Relaxed structures from a DFT study of the reaction CCHC* → CHC* + C* on Rh(111) precovered with 13.9 O per nm²

They can include metastable forms and reference structures, such as a clean host or a free molecule. Learned potentials proposed many of the starting structures, and made any amorphous part.

A slab (O14Rh64), relaxed in rev-vdW-DF2 with the first 32 atoms held:
78
Lattice="10.7803 0 0 -5.3901 9.336 0 0 0 25" pbc="T T F"
Rh 0 1.556 6
Rh 2.695 1.556 6
Rh 5.39 1.556 6
Rh 8.085 1.556 6
Rh -1.347 3.89 6
Rh 1.347 3.89 6
Rh 4.043 3.89 6
Rh 6.738 3.89 6
Rh -2.695 6.224 6
Rh 0 6.224 6
Rh 2.695 6.224 6
Rh 5.39 6.224 6
Rh -4.043 8.558 6
Rh -1.348 8.558 6
Rh 1.348 8.558 6
Rh 4.043 8.558 6
Rh 1.347 0.778 8.2
Rh 4.043 0.778 8.2
Rh 6.738 0.778 8.2
Rh 9.433 0.778 8.2
Rh 0 3.112 8.2
Rh 2.695 3.112 8.2
Rh 5.39 3.112 8.2
Rh 8.085 3.112 8.2
Rh -1.347 5.446 8.2
Rh 1.347 5.446 8.2
Rh 4.043 5.446 8.2
Rh 6.738 5.446 8.2
Rh -2.695 7.78 8.2
Rh 0 7.78 8.2
Rh 2.695 7.78 8.2
Rh 5.39 7.78 8.2
Rh 6.722 6.985 10.244
Rh 10.771 0.007 10.395
Rh -1.346 2.332 10.381
Rh 1.363 2.335 10.375
Rh 4.048 2.329 10.369
Rh 6.732 2.328 10.379
Rh -2.683 4.656 10.389
Rh 0.001 4.675 10.379
Rh 2.706 4.673 10.37
Rh 5.398 4.657 10.367
Rh -1.356 6.99 10.448
Rh 1.334 7.007 10.378
Rh 4.024 7.004 10.356
Rh -2.707 9.317 10.404
Rh -0.014 9.318 10.376
Rh 2.694 9.328 10.382
O 6.451 6.821 12.119
Rh 4.128 3.988 12.524
Rh 5.335 1.633 12.602
Rh 2.728 1.664 12.621
Rh 1.464 3.902 12.61
Rh 6.663 3.855 12.587
Rh 2.82 6.211 12.567
Rh 0.038 1.595 12.678
Rh 8.074 1.562 12.676
Rh -1.315 3.9 12.746
Rh 4.021 8.522 12.662
Rh 1.29 8.568 12.709
Rh 0.044 6.197 12.803
Rh -1.436 8.57 12.827
Rh -4.155 8.594 12.948
Rh -2.756 6.075 13.011
O 9.445 0.787 13.825
O 6.661 0.865 13.835
O 8.004 3.115 13.83
O 2.688 7.701 13.836
O 1.409 0.94 13.913
O 4.028 0.956 13.889
O 0.144 3.149 13.855
O 1.559 5.375 13.875
O -0.007 7.802 13.924
O -1.26 5.375 14.014
O -2.749 7.773 14.042
O 6.555 5.169 14.082
O 5.196 7.735 14.076
Rh 4.808 5.851 14.229
